Relaxed surfaces of KAu5 (P6/mmm)

Miller indices refer to the conventional cell with roughly a = 5.7 Å, c = 4.5 Å. A slab's termination, or an adsorbate's site, needn't be the most stable one. Unless it was free, the lattice is the bulk crystal's, which may come from another functional.

A (10-10) slab (30 Au and 6 K atoms), relaxed in r2SCAN:
36
Lattice="7.2918 0 0 1.7427 7.0805 0 0 0 30.471" pbc="T T F"
K 9.03 7.073 7.762
Au 5.371 7.069 7.931
Au 2.292 1.835 9.534
Au 6.731 5.235 9.521
Au 4.807 0.862 10.297
Au 7.074 2.641 10.261
Au 1.941 4.429 10.279
Au 4.222 6.211 10.317
Au 4.508 3.535 10.898
Au 9.029 7.077 11.104
Au 5.85 1.781 12.743
K 6.757 5.284 12.747
K 2.271 1.792 12.766
Au 3.17 5.293 12.754
Au 4.522 3.545 14.443
Au 9.033 7.078 14.382
Au 4.775 0.885 15.235
Au 7.045 2.644 15.21
Au 2.001 4.425 15.235
Au 4.248 6.206 15.261
Au 6.771 5.305 16.028
Au 2.26 1.772 16.089
K 4.536 3.567 17.724
Au 8.123 3.558 17.717
Au 5.443 7.07 17.728
K 9.022 7.059 17.705
Au 2.264 1.774 19.367
Au 6.785 5.316 19.573
Au 4.744 0.908 20.174
Au 7.071 2.64 20.154
Au 2.061 4.422 20.192
Au 4.219 6.21 20.21
Au 4.562 3.616 20.95
Au 9.002 7.015 20.937
Au 5.922 1.781 22.54
K 2.263 1.778 22.709

A (10-10) slab (15 Au and 3 K atoms), relaxed in r2SCAN with the first 6 atoms held:
18
Lattice="4.4979 0 0 0 5.7392 0 0 0 28.8142" pbc="T T F"
Au 0 2.87 12.75
Au 2.249 1.435 13.579
Au 2.249 4.304 13.579
Au 0 0 14.407
Au 2.249 0 16.064
K 0 2.87 16.064
Au 0 0 8.037
Au 2.249 1.403 8.636
Au 2.249 4.336 8.636
Au 0 2.87 9.278
K 0 0 11.122
Au 2.249 2.87 11.073
Au 0 0 17.797
Au 2.249 1.44 18.537
Au 2.249 4.3 18.537
Au 0 2.87 19.399
Au 2.249 2.87 21.028
K 0 0 21.226

A (20-21) slab (50 Au and 10 K atoms), relaxed in r2SCAN:
60
Lattice="10.6707 0 0 -3.0868 11.0556 0 0 0 26.4361" pbc="T T F"
K 7.56 11.04 7.653
Au 3.715 3.974 8.649
Au 2.155 9.571 8.62
Au 1.156 3.199 8.887
Au -0.437 8.91 8.886
Au 7.177 0.564 8.954
Au 6.41 3.198 8.976
Au 5.566 6.102 8.978
Au 4.861 8.747 8.955
Au 9.079 2.561 9.207
Au 7.529 8.032 9.214
K 2.03 6.525 9.499
K 3.799 1.051 9.83
Au 7.633 5.113 10.595
Au 6.034 10.615 10.701
Au 0.342 1.582 11.031
Au -0.421 4.341 11.02
Au -1.2 7.123 11.018
Au -1.978 9.872 11.025
Au 4.966 4.367 11.115
Au 3.388 9.871 11.098
Au 2.224 3.627 11.456
Au 0.686 9.101 11.466
K 7.594 2.145 12.11
K 6.033 7.618 12.107
Au 0.747 6.168 12.727
Au 2.262 0.625 12.794
Au 4.143 2.642 13.2
Au 3.373 5.411 13.218
Au 8.708 5.411 13.218
Au 2.603 8.179 13.236
Au 1.829 10.939 13.218
Au 7.165 10.939 13.218
Au 4.483 10.197 13.642
Au 5.999 4.653 13.71
K 0.713 3.204 14.329
K -0.848 8.677 14.326
Au 6.059 1.721 14.97
Au 4.522 7.194 14.98
Au 3.358 0.95 15.338
Au 1.779 6.454 15.321
Au 8.723 0.949 15.411
Au 7.946 3.699 15.419
Au 7.167 6.481 15.416
Au 6.403 9.24 15.405
Au 0.712 0.206 15.735
Au -0.887 5.709 15.841
K 2.946 9.77 16.606
K 4.716 4.296 16.937
Au 9.887 2.789 17.223
Au 8.338 8.26 17.229
Au 1.885 2.075 17.481
Au 1.179 4.72 17.458
Au 0.335 7.624 17.46
Au 5.589 7.622 17.549
Au -0.431 10.257 17.482
Au 7.183 1.911 17.55
Au 4.591 1.25 17.816
Au 3.031 6.848 17.788
K 6.769 10.838 18.783

A (11-21) slab (50 Au and 10 K atoms), relaxed in r2SCAN:
60
Lattice="7.2918 0 0 -1.0318 14.547 0 0 0 27.656" pbc="T T F"
Au 7 0.291 8.246
K 4.539 2.681 8.516
K 4.039 9.724 8.598
Au 2.299 0.267 9.049
Au 0.809 2.614 9.019
Au 6.768 5.188 9.006
Au 4.287 6.193 9.047
Au 1.605 7.423 9.009
Au 0.394 9.812 9.045
Au 6.198 12.228 9.022
Au 3.76 13.545 9.029
Au 2.003 4.911 10.12
Au 1.499 12.213 10.136
Au 2.34 2.467 11.398
Au -0.232 3.655 11.413
Au 4.471 4.766 11.427
Au 3.111 7.236 11.406
K 6.748 7.295 11.408
Au 1.828 9.739 11.418
Au -0.741 10.899 11.418
Au 3.972 12.024 11.389
Au 2.646 14.524 11.433
K -0.997 14.517 11.453
Au 4.823 2.31 12.619
Au 4.296 9.572 12.625
Au 2.522 1.051 13.824
Au 0.035 2.295 13.827
K 2.259 4.689 13.828
Au 5.905 4.689 13.828
Au 4.483 7.082 13.829
Au 1.996 8.326 13.832
Au -0.505 9.551 13.818
K 1.743 11.962 13.828
Au 5.389 11.962 13.828
Au 3.99 14.374 13.838
Au -0.306 7.067 15.037
Au -0.811 14.353 15.031
K 5.061 2.083 16.248
Au 0.046 4.611 16.229
Au 4.749 5.722 16.243
Au 0.839 9.401 16.224
K 4.482 9.408 16.203
Au 4.227 13.026 16.238
Au 1.658 14.185 16.238
Au 1.406 2.141 16.25
Au 2.177 6.91 16.259
Au -0.487 11.901 16.267
Au 2.515 4.466 17.536
Au 1.986 11.712 17.52
Au 2.912 1.955 18.647
Au 0.231 3.185 18.609
Au 5.041 4.19 18.65
Au 3.708 6.764 18.637
Au 2.218 9.111 18.607
Au -0.275 10.38 18.627
Au 4.579 11.697 18.634
Au 3.091 14.113 18.611
K -0.021 6.696 19.141
K -0.553 14.201 19.058
Au 4.809 9.086 19.41

A (30-31) slab (70 Au and 14 K atoms), relaxed in r2SCAN:
84
Lattice="11.4785 0 0 2.8696 14.3801 0 0 0 26.4427" pbc="T T F"
Au 11.485 12.153 7.878
K 2.865 14.345 8.322
K 8.609 14.332 8.314
Au 2.865 4.726 8.671
Au 8.631 4.764 8.669
Au 4.367 7.087 8.673
Au 7.112 7.098 8.666
Au 10.104 7.141 8.684
Au 12.864 7.125 8.687
Au 11.486 9.485 8.656
Au 5.739 9.445 8.854
Au 2.873 2.141 9.328
Au 8.622 2.18 9.285
K 5.748 4.18 9.913
K 11.481 4.205 9.935
Au 2.905 9.08 10.002
Au 8.573 9.086 9.997
Au 11.473 13.883 9.989
Au 10.04 11.428 10.149
Au 4.341 11.458 10.088
Au 7.137 11.462 10.082
Au 5.735 13.818 10.106
Au 12.919 11.429 10.157
Au 2.869 6.399 10.952
Au 8.615 6.407 10.953
Au 7.19 1.241 11.634
Au 10.031 1.24 11.636
Au 2.887 13.259 11.623
Au 8.603 13.26 11.617
Au 1.436 1.258 11.658
Au 4.307 1.259 11.658
Au 2.869 3.655 11.697
Au 8.608 3.651 11.696
K 5.736 8.406 11.735
K 11.477 8.448 11.671
Au 2.848 10.542 12.442
Au 8.634 10.543 12.437
Au 5.763 3.094 13.113
Au 11.466 3.083 13.123
Au 1.421 5.47 13.209
Au 4.304 5.472 13.221
Au 7.188 5.474 13.234
Au 10.044 5.472 13.221
K 5.739 12.662 13.221
K 11.478 12.662 13.221
Au 2.845 7.851 13.33
Au 8.622 7.862 13.32
Au 5.761 0.402 14.001
Au 11.453 0.401 14.006
K 2.873 2.538 14.708
Au 5.739 7.289 14.745
Au 11.479 7.293 14.746
K 8.61 2.497 14.772
Au 4.302 9.685 14.785
Au 7.173 9.687 14.784
Au 10.057 9.705 14.807
Au 12.898 9.703 14.808
Au 2.876 12.064 14.825
Au 8.591 12.065 14.82
Au 5.74 4.545 15.491
Au 11.473 4.537 15.49
Au 5.744 11.506 16.337
Au 10.038 13.895 16.285
Au 12.917 13.896 16.293
Au 5.704 1.864 16.441
Au 11.515 1.858 16.446
Au 4.342 13.862 16.361
Au 7.137 13.867 16.355
K 8.606 6.739 16.507
K 2.861 6.764 16.53
Au 11.484 11.442 16.454
Au 5.736 8.803 17.114
Au 11.466 8.764 17.158
Au 2.87 1.499 17.589
Au 8.601 1.459 17.787
Au 1.497 3.846 17.777
Au 7.224 3.819 17.756
Au 9.983 3.803 17.759
Au 4.242 3.857 17.769
Au 5.744 6.218 17.772
Au 11.456 6.18 17.773
K 2.87 10.992 18.128
K 8.613 10.979 18.121
Au 11.472 13.171 18.564

A (11-20) slab (50 Au and 10 K atoms), relaxed in r2SCAN:
60
Lattice="8.9959 0 0 0 9.9407 0 0 0 29.9081" pbc="T T F"
Au 6.747 2.499 7.999
Au 2.249 7.441 7.999
K 0 0 8.925
K 4.498 0 8.925
Au 0.02 3.404 9.323
Au 4.478 3.404 9.323
Au 2.249 4.923 9.322
Au 6.747 5.017 9.322
Au 4.518 6.536 9.323
Au 8.976 6.536 9.323
Au 2.249 2.461 10.61
Au 6.747 7.479 10.61
Au 6.747 2.476 10.723
Au 2.249 7.465 10.723
Au 0.014 1.616 12.019
Au 4.484 1.616 12.019
Au 4.512 8.325 12.019
Au 8.982 8.325 12.019
Au 2.249 0.009 12.095
K 0 4.97 12.144
K 4.498 4.97 12.144
Au 6.747 9.931 12.095
Au 2.249 2.447 13.534
Au 6.747 2.444 13.541
Au 2.249 7.496 13.541
Au 6.747 7.494 13.534
K 0 0 14.954
K 4.498 0 14.954
Au 0.004 3.329 14.954
Au 4.494 3.329 14.954
Au 2.249 4.968 14.954
Au 6.747 4.972 14.954
Au 4.502 6.611 14.954
Au 8.991 6.611 14.954
Au 2.249 2.447 16.374
Au 6.747 2.444 16.367
Au 2.249 7.496 16.367
Au 6.747 7.494 16.374
Au 2.249 0.009 17.813
K 0 4.97 17.765
K 4.498 4.97 17.765
Au 6.747 9.931 17.813
Au 0.014 1.616 17.889
Au 4.484 1.616 17.889
Au 4.512 8.325 17.889
Au 8.982 8.325 17.889
Au 6.747 2.476 19.185
Au 2.249 7.465 19.185
Au 2.249 2.461 19.298
Au 6.747 7.479 19.298
Au 0.02 3.404 20.585
Au 4.478 3.404 20.585
Au 2.249 4.923 20.586
Au 6.747 5.017 20.586
Au 4.518 6.536 20.585
Au 8.976 6.536 20.585
K 0 0 20.983
K 4.498 0 20.983
Au 6.747 2.499 21.909
Au 2.249 7.441 21.909

A (21-31) slab (60 Au and 12 K atoms), relaxed in r2SCAN:
72
Lattice="10.6707 0 0 -4.4971 13.8729 0 0 0 25.9609" pbc="T T F"
Au -0.373 2.805 7.855
Au 8.228 4.567 8.204
K 6.755 1.607 8.312
K 4.481 8.616 8.325
Au 6.067 11.587 8.347
Au 5.715 5.199 8.689
Au 3.472 12.086 8.675
Au 0.343 5.302 8.801
Au -1.937 12.172 8.871
Au 3.02 5.707 9.236
Au 0.76 12.597 9.218
Au 3.456 0.761 9.558
Au 1.131 7.72 9.602
Au 1.643 2.873 9.696
Au -0.693 9.875 9.814
K -2.274 7.045 10.206
K -0.002 0.131 10.268
Au 1.986 10.34 10.316
Au -1.065 3.45 10.441
Au 4.239 3.436 10.359
Au -3.317 10.382 10.432
Au 6.877 4.012 10.972
Au 4.626 10.975 10.984
Au 4.97 6.104 11.221
Au 2.698 13.016 11.222
Au 5.373 1.245 11.573
Au 3.117 8.182 11.555
Au 2.66 1.818 12.108
Au 8.033 1.758 12.093
K 1.568 5.24 12.098
Au 0.41 8.722 12.133
Au 5.78 8.699 12.072
K -0.708 12.189 12.103
Au -0.007 2.381 12.774
Au -2.259 9.313 12.763
Au 8.812 4.45 12.932
Au 6.489 11.297 13.029
Au 6.889 6.434 13.198
Au 4.638 13.366 13.187
Au 4.22 7.025 13.828
Au 1.095 0.116 13.868
Au 6.468 0.056 13.853
K 5.338 3.557 13.858
Au -1.15 7.048 13.889
K 3.062 10.507 13.863
Au 3.755 0.629 14.388
Au 1.513 7.565 14.406
Au 1.933 2.731 14.739
Au -0.34 9.643 14.74
Au 0.004 4.772 14.977
Au -2.247 11.735 14.989
Au 7.947 5.365 15.529
Au 5.695 12.297 15.52
Au 2.645 5.407 15.645
Au 0.391 12.311 15.602
K 9.13 1.743 15.693
K 6.904 8.702 15.755
Au 5.324 5.872 16.147
Au 2.988 12.874 16.265
Au 5.671 1.113 16.403
Au 3.499 8.027 16.359
Au 3.871 3.15 16.743
Au 1.61 10.04 16.725
Au 6.567 3.575 17.09
Au 4.287 10.444 17.16
Au 1.159 3.661 17.286
Au -1.085 10.548 17.272
K 2.372 0.267 17.649
Au 9.234 4.16 17.614
K 0.149 7.131 17.636
Au -3.597 11.18 17.757
Au 5.004 12.942 18.106

A (21-30) slab (60 Au and 12 K atoms), relaxed in r2SCAN:
72
Lattice="8.9959 0 0 0 15.1846 0 0 0 26.8316" pbc="T T F"
K 4.496 9.738 7.715
Au 6.749 2.356 7.867
Au 4.483 6.431 8.703
Au 0.017 6.475 8.735
Au 2.28 12.427 8.731
Au 6.717 12.429 8.735
Au 6.761 4.986 8.763
Au 2.238 4.937 8.885
Au 0.032 3.379 9.101
Au 4.465 3.391 9.086
K 4.504 15.167 9.248
K 8.979 15.145 9.294
Au 2.273 7.628 9.679
Au 6.725 7.589 9.707
Au 0.001 11.849 10.185
Au 4.498 11.933 10.288
Au 2.253 2.707 10.557
Au 6.743 2.668 10.596
Au 6.73 10.282 10.647
Au 2.266 10.294 10.675
Au 0.001 8.729 10.789
Au 4.498 8.692 10.944
Au 2.21 12.994 11.508
Au 6.787 12.98 11.516
K 0.002 5.438 11.677
K 4.494 5.412 11.664
Au 0.009 2.12 12.07
Au 4.489 2.117 12.072
Au 2.249 0.538 12.426
Au 6.746 0.531 12.449
Au 2.211 8.121 12.519
Au 6.784 8.124 12.527
Au 4.498 14.105 12.603
Au 0.001 14.124 12.687
Au 2.25 3.231 13.442
Au 6.748 3.276 13.39
K -0.001 10.835 13.38
K 4.497 10.857 13.452
Au 4.499 7.568 14.144
Au 0 7.588 14.228
Au 2.286 13.568 14.305
Au 6.709 13.571 14.312
Au 2.249 5.977 14.382
Au 6.747 5.969 14.406
Au 4.507 4.388 14.761
Au 8.987 4.391 14.759
K 4.5 1.07 15.155
K 8.992 1.095 15.168
Au 2.289 8.712 15.315
Au 6.708 8.699 15.324
Au 0 13 15.888
Au 4.499 12.963 16.043
Au 2.245 3.84 16.235
Au 2.232 11.41 16.185
Au 6.764 11.398 16.157
Au 6.751 3.8 16.275
Au 0 9.759 16.544
Au 4.499 9.843 16.646
Au 2.227 14.103 17.124
Au 6.771 14.064 17.153
K 4.481 6.547 17.538
K 0.006 6.525 17.584
Au 4.53 3.129 17.73
Au 8.963 3.116 17.745
Au 6.736 1.571 17.947
Au 4.515 0.032 18.096
Au 8.981 0.077 18.128
Au 2.263 1.522 18.069
Au 2.219 9.264 18.097
Au 6.778 9.266 18.101
Au 2.251 4.151 18.964
K 8.994 11.954 19.117
